Relaxed structures: P63/m Si3N4(11-20) on P42/mnm MnO2(100)

1 cell of Si3N4(11-20) on 3 of MnO2(100), with [0001] along [001]; the film is strained by −0.1% and −1.4% in the plane and +0.5% along its normal. The learned potential PET-MAD placed the film on the substrate, for up to three pairs of terminations. DFT then relaxed up to 6 Å on each side of the interface, with the rest of the substrate held and the rest of the film rigid, and the same atoms of each slab alone.

The interface (30 Mn, 40 N, 60 O and 30 Si atoms), relaxed in r2SCAN+rVV10:
160
Lattice="2.8625 0 0 0 13.1423 0 0 0 56" pbc="T T F"
O 2.86 2.79 6.922
O 2.86 7.171 6.922
O 2.86 11.552 6.922
Mn 1.429 2.264 7.896
Mn 1.429 6.645 7.896
Mn 1.429 11.026 7.896
O 0.002 1.186 8.666
O 0.002 5.567 8.666
O 0.002 9.948 8.666
O 1.431 3.455 9.29
O 1.431 7.836 9.29
O 1.431 12.216 9.29
Mn 0 4.377 10.103
Mn 0 8.758 10.103
Mn 0 13.138 10.103
O 1.432 0.852 10.949
O 1.432 5.233 10.949
O 1.432 9.614 10.949
O 0 3.041 11.461
O 0 7.422 11.461
O 0 11.803 11.461
Mn 1.431 2.19 12.316
Mn 1.431 6.571 12.316
Mn 1.431 10.952 12.316
O 0 1.333 13.173
O 0 5.714 13.173
O 0 10.095 13.173
O 1.431 3.524 13.649
O 1.431 7.905 13.649
O 1.431 12.285 13.649
Mn 0 0 14.506
Mn 0 4.381 14.506
Mn 0 8.761 14.506
O 1.431 0.857 15.363
O 1.431 5.238 15.363
O 1.431 9.618 15.363
O 0 3.047 15.84
O 0 7.428 15.84
O 0 11.809 15.84
Mn 1.431 2.19 16.697
Mn 1.431 6.571 16.697
Mn 1.431 10.952 16.697
O 0 1.333 17.553
O 0 5.714 17.553
O 0 10.095 17.553
O 1.431 3.524 18.03
O 1.431 7.905 18.03
O 1.431 12.285 18.03
Mn 0 0 18.887
Mn 0 4.381 18.887
Mn 0 8.761 18.887
O 1.431 0.857 19.744
O 1.431 5.238 19.744
O 1.431 9.618 19.744
O 0 3.047 20.221
O 0 7.428 20.221
O 0 11.809 20.221
Mn 1.431 2.19 21.077
Mn 1.431 6.571 21.077
Mn 1.431 10.952 21.077
O 0 1.333 21.934
O 0 5.714 21.934
O 0 10.095 21.934
O 1.431 3.524 22.411
O 1.431 7.905 22.411
O 1.431 12.285 22.411
Mn 0 0 23.268
Mn 0 4.381 23.268
Mn 0 8.761 23.268
O 1.431 0.897 24.115
O 1.431 5.246 24.084
O 1.431 9.652 24.106
O 2.861 7.507 24.607
O 2.861 11.845 24.598
O 2.862 3.124 24.715
Mn 1.431 2.135 25.395
Mn 1.429 10.923 25.439
Mn 1.43 6.563 25.46
O 2.861 5.731 26.203
O 2.862 1.4 26.334
O 2.86 10.133 26.325
O 1.427 12.338 26.767
O 1.427 7.785 26.952
Mn 2.858 13.072 27.626
Mn 2.858 8.668 27.748
O 1.426 3.974 27.806
O 2.845 1.367 28.792
Mn 1.417 5.097 28.886
O 2.848 6.126 28.939
O 1.425 9.342 28.936
N 2.855 11.626 28.957
Si 1.423 10.909 29.553
Si 2.846 0.95 30.334
N 1.415 4.365 30.548
N 1.415 0.097 30.673
Si 2.846 3.841 31.34
N 1.418 10.743 31.365
N 2.847 2.166 31.567
Si 1.416 12.305 32.1
Si 1.416 9.591 32.6
N 2.847 8.63 32.694
N 2.847 12.835 32.912
N 2.846 4.447 32.962
Si 2.846 1.424 33.132
Si 1.415 4.853 33.8
N 1.415 1.821 33.997
N 1.416 6.564 33.988
Si 2.847 7.501 34.024
N 1.417 10.516 34.182
Si 2.848 10.226 35.117
N 1.415 4.159 35.387
N 2.846 8.52 35.409
Si 1.413 2.447 35.581
N 2.844 1.944 36.401
Si 1.417 5.197 36.744
N 2.847 10.962 36.736
N 2.848 6.153 36.768
Si 2.845 7.872 36.963
Si 1.416 11.405 37.59
Si 2.845 0.939 37.81
N 1.414 8.32 37.813
N 1.414 13.124 37.788
N 1.414 4.186 38.149
Si 2.845 3.688 38.97
N 2.845 1.978 39.19
N 1.415 10.729 39.181
Si 1.413 9.018 39.398
N 2.844 8.515 40.218
N 2.847 4.391 40.554
Si 1.417 11.768 40.561
N 2.848 12.724 40.585
Si 2.845 1.301 40.78
Si 1.416 4.834 41.407
N 1.414 1.749 41.63
N 1.414 6.553 41.605
Si 2.845 7.51 41.627
N 1.414 10.757 41.966
Si 2.845 10.259 42.788
N 1.415 4.158 42.998
N 2.845 8.549 43.007
Si 1.414 2.476 43.197
N 2.845 2.058 44.163
Si 1.415 5.281 44.335
N 2.847 6.187 44.404
N 2.845 10.88 44.378
Si 2.844 7.941 44.639
Si 1.414 11.218 45.239
N 1.414 12.988 45.353
Si 2.845 0.763 45.463
N 1.413 8.363 45.451
N 1.415 4.144 45.692
Si 2.846 3.253 45.907
N 2.841 1.847 46.756
N 1.409 10.699 46.845
Si 1.411 8.858 47.213
N 2.842 8.525 47.908
Si 1.41 11.962 47.903
N 2.841 12.719 48.324
Si 2.84 1.508 48.605
N 1.409 1.931 49.197

The strained slab of P63/m Si3N4(11-20) alone (40 N and 30 Si atoms), relaxed in r2SCAN+rVV10:
70
Lattice="2.8625 0 0 0 13.1423 0 0 0 33.6" pbc="T T F"
N 0.048 10.456 6.751
Si 1.479 10.891 7.336
N 1.479 12.787 7.644
Si 0.048 0.398 8.088
N 1.48 3.899 8.088
Si 0.049 3.537 8.754
N 0.048 1.673 9.126
N 1.48 10.504 9.198
Si 1.48 9.092 10.024
N 0.049 8.212 10.284
Si 1.48 11.597 10.485
N 0.049 3.985 10.556
N 0.048 12.52 10.589
Si 0.048 1.16 10.727
Si 1.48 4.418 11.346
N 1.479 1.476 11.613
N 1.48 6.178 11.598
Si 0.049 7.079 11.642
N 1.48 10.318 11.815
Si 0.049 9.896 12.773
N 1.48 3.828 13
N 0.048 8.206 12.982
Si 1.479 2.122 13.191
N 0.047 1.62 14.011
N 0.05 10.638 14.347
Si 1.482 4.873 14.354
N 0.051 5.829 14.378
Si 0.048 7.547 14.573
Si 1.482 11.081 15.2
Si 0.048 0.614 15.42
N 1.48 7.996 15.423
N 1.48 12.8 15.398
N 1.479 3.861 15.759
Si 0.048 3.364 16.581
N 0.048 1.653 16.8
N 1.48 10.405 16.791
Si 1.479 8.693 17.008
N 0.047 8.191 17.828
N 0.05 4.067 18.164
Si 1.482 11.444 18.172
N 0.051 12.4 18.195
Si 0.048 0.976 18.39
Si 1.482 4.51 19.017
N 1.48 1.425 19.24
N 1.48 6.229 19.215
Si 0.048 7.186 19.238
N 1.479 10.432 19.576
Si 0.048 9.935 20.398
N 1.48 3.834 20.609
N 0.048 8.224 20.617
Si 1.48 2.152 20.807
N 0.048 1.734 21.773
Si 1.481 4.956 21.946
N 0.05 5.862 22.015
N 0.048 10.556 21.988
Si 0.047 7.617 22.249
Si 1.48 10.894 22.849
N 1.48 12.664 22.963
Si 0.048 0.439 23.073
N 1.479 8.039 23.061
N 1.48 3.819 23.302
Si 0.049 2.929 23.517
N 0.044 1.522 24.366
N 1.474 10.374 24.455
Si 1.477 8.534 24.823
N 0.045 8.201 25.518
Si 1.476 11.637 25.513
N 0.044 12.395 25.934
Si 0.043 1.184 26.215
N 1.474 1.607 26.807

The interface (30 Mn, 40 N, 60 O and 30 Si atoms), relaxed in r2SCAN+rVV10:
160
Lattice="2.8625 0 0 0 13.1423 0 0 0 57.6" pbc="T T F"
O 2.86 2.79 7.081
O 2.86 7.171 7.081
O 2.86 11.552 7.081
Mn 1.429 2.264 8.055
Mn 1.429 6.645 8.055
Mn 1.429 11.026 8.055
O 0.002 1.186 8.826
O 0.002 5.567 8.826
O 0.002 9.948 8.826
O 1.431 3.455 9.45
O 1.431 7.836 9.45
O 1.431 12.216 9.45
Mn 0 4.377 10.262
Mn 0 8.758 10.262
Mn 0 13.138 10.262
O 1.432 0.852 11.109
O 1.432 5.233 11.109
O 1.432 9.614 11.109
O 0 3.041 11.62
O 0 7.422 11.62
O 0 11.803 11.62
Mn 1.431 2.19 12.475
Mn 1.431 6.571 12.475
Mn 1.431 10.952 12.475
O 0 1.333 13.332
O 0 5.714 13.332
O 0 10.095 13.332
O 1.431 3.524 13.809
O 1.431 7.905 13.809
O 1.431 12.285 13.809
Mn 0 0 14.665
Mn 0 4.381 14.665
Mn 0 8.761 14.665
O 1.431 0.857 15.522
O 1.431 5.238 15.522
O 1.431 9.618 15.522
O 0 3.047 15.999
O 0 7.428 15.999
O 0 11.809 15.999
Mn 1.431 2.19 16.856
Mn 1.431 6.571 16.856
Mn 1.431 10.952 16.856
O 0 1.333 17.713
O 0 5.714 17.713
O 0 10.095 17.713
O 1.431 3.524 18.189
O 1.431 7.905 18.189
O 1.431 12.285 18.189
Mn 0 0 19.046
Mn 0 4.381 19.046
Mn 0 8.761 19.046
O 1.431 0.857 19.903
O 1.431 5.238 19.903
O 1.431 9.618 19.903
O 0 3.047 20.38
O 0 7.428 20.38
O 0 11.809 20.38
Mn 1.431 2.19 21.237
Mn 1.431 6.571 21.237
Mn 1.431 10.952 21.237
O 0 1.333 22.093
O 0 5.714 22.093
O 0 10.095 22.093
O 1.431 3.524 22.57
O 1.431 7.905 22.57
O 1.431 12.285 22.57
Mn 0 0 23.427
Mn 0 4.381 23.427
Mn 0 8.761 23.427
O 1.431 0.869 24.277
O 1.431 5.252 24.263
O 1.431 9.637 24.258
O 2.862 3.098 24.796
O 2.862 7.447 24.799
O 0.001 11.822 24.815
Mn 1.431 2.189 25.605
Mn 1.431 6.564 25.629
Mn 1.432 10.91 25.6
O 0 1.345 26.433
O 0.001 10.004 26.423
O 2.862 5.649 26.455
O 1.431 7.759 27.044
O 1.429 3.426 27.127
O 1.432 12.087 27.076
Mn 0.002 13.043 27.706
Mn 2.86 4.401 27.794
Mn 0 8.807 27.768
O 1.431 9.435 28.686
O 1.427 5.271 28.82
O 2.851 0.892 29.209
N 2.857 3.486 30.056
Si 1.426 4.434 30.273
Si 2.855 1.753 30.541
N 1.423 1.526 31.446
N 1.425 5.398 31.653
Si 2.856 5.939 32.511
N 2.856 7.616 32.722
N 1.424 12.092 32.68
Si 1.424 0.632 32.95
N 2.855 1.132 33.775
Si 1.424 11.026 34.025
N 2.856 5.15 34.06
N 2.855 10.066 34.074
Si 2.855 8.35 34.274
Si 1.425 4.759 34.937
Si 2.856 2.105 35.189
N 1.424 3.056 35.191
N 1.424 7.899 35.16
N 1.424 11.98 35.506
Si 2.856 12.479 36.309
N 2.855 1.055 36.549
N 1.425 5.46 36.52
Si 1.423 7.172 36.742
N 2.854 7.674 37.562
N 2.858 3.465 37.929
Si 1.426 4.421 37.905
N 2.856 11.798 37.898
Si 2.855 1.747 38.124
Si 1.425 11.355 38.751
N 1.423 9.636 38.949
N 1.424 1.298 38.974
Si 2.855 8.679 38.972
N 1.423 5.433 39.31
Si 2.854 5.93 40.132
N 1.425 12.031 40.342
N 2.854 7.641 40.351
Si 1.423 0.6 40.559
N 2.854 1.103 41.379
N 2.856 5.227 41.715
N 2.858 10.036 41.747
Si 1.426 10.992 41.723
Si 2.855 8.318 41.941
Si 1.425 4.784 42.568
Si 2.855 2.108 42.789
N 1.423 3.065 42.767
N 1.424 7.869 42.791
N 1.423 12.004 43.127
Si 2.854 12.501 43.949
N 2.854 1.069 44.168
N 1.425 5.46 44.16
Si 1.425 7.183 44.381
N 2.856 7.661 45.184
N 2.855 3.46 45.524
Si 1.424 4.4 45.509
N 2.854 11.793 45.512
Si 2.853 1.746 45.763
Si 1.423 11.339 46.394
N 1.424 9.623 46.538
N 1.421 1.373 46.634
Si 2.855 8.682 46.639
N 1.422 5.353 46.967
Si 2.853 6.036 47.666
N 1.416 12.017 47.944
N 2.856 7.646 47.988
Si 1.421 0.521 48.171
N 2.851 1.087 49.016
N 2.855 5.102 49.287
Si 1.424 4.374 49.707
Si 2.851 1.838 50.545
N 1.421 2.952 50.553

The strained slab of P63/m Si3N4(11-20) alone (40 N and 30 Si atoms), relaxed in r2SCAN+rVV10:
70
Lattice="2.8625 0 0 0 13.1423 0 0 0 33.6" pbc="T T F"
N 2.854 3.572 6.632
Si 1.423 4.673 6.568
Si 2.854 2.166 7.504
N 1.423 1.397 7.866
N 1.423 5.39 8.127
Si 2.855 5.949 8.971
N 1.424 11.983 9.144
N 2.854 7.62 9.174
Si 1.424 0.468 9.48
N 2.855 1.139 10.18
N 2.855 5.13 10.51
Si 1.423 10.951 10.518
N 2.854 10.012 10.595
Si 2.854 8.297 10.747
Si 1.424 4.75 11.391
N 1.424 3.034 11.616
N 1.423 7.833 11.617
Si 2.855 2.094 11.653
N 1.424 11.986 11.947
Si 2.855 12.453 12.774
N 2.855 1.031 12.995
N 1.424 5.425 12.979
Si 1.423 7.139 13.2
N 2.853 7.642 14.02
N 2.857 3.433 14.387
Si 1.426 4.389 14.363
N 2.856 11.766 14.356
Si 2.854 1.714 14.582
Si 1.425 11.323 15.209
N 1.423 1.266 15.432
Si 2.854 8.647 15.43
N 1.423 9.604 15.407
N 1.423 5.401 15.768
Si 2.854 5.898 16.59
N 2.854 7.609 16.809
N 1.424 11.999 16.8
Si 1.423 0.568 17.017
N 2.853 1.071 17.837
N 2.856 5.195 18.173
N 2.857 10.004 18.205
Si 1.426 10.96 18.181
Si 2.854 8.286 18.399
Si 1.425 4.752 19.026
Si 2.854 2.076 19.247
N 1.423 3.033 19.225
N 1.423 7.837 19.25
N 1.423 11.972 19.585
Si 2.854 12.469 20.407
N 2.854 1.037 20.626
N 1.424 5.428 20.618
Si 1.424 7.151 20.838
N 2.855 7.629 21.642
N 2.855 3.428 21.982
Si 1.423 4.368 21.967
N 2.854 11.761 21.97
Si 2.852 1.714 22.221
Si 1.423 11.307 22.852
N 1.423 9.591 22.996
N 1.421 1.34 23.092
Si 2.855 8.65 23.097
N 1.421 5.321 23.425
Si 2.852 6.004 24.124
N 2.856 7.614 24.446
N 1.416 11.985 24.402
Si 1.42 0.489 24.629
N 2.851 1.055 25.474
N 2.854 5.07 25.745
Si 1.423 4.342 26.165
Si 2.851 1.806 27.003
N 1.421 2.92 27.011
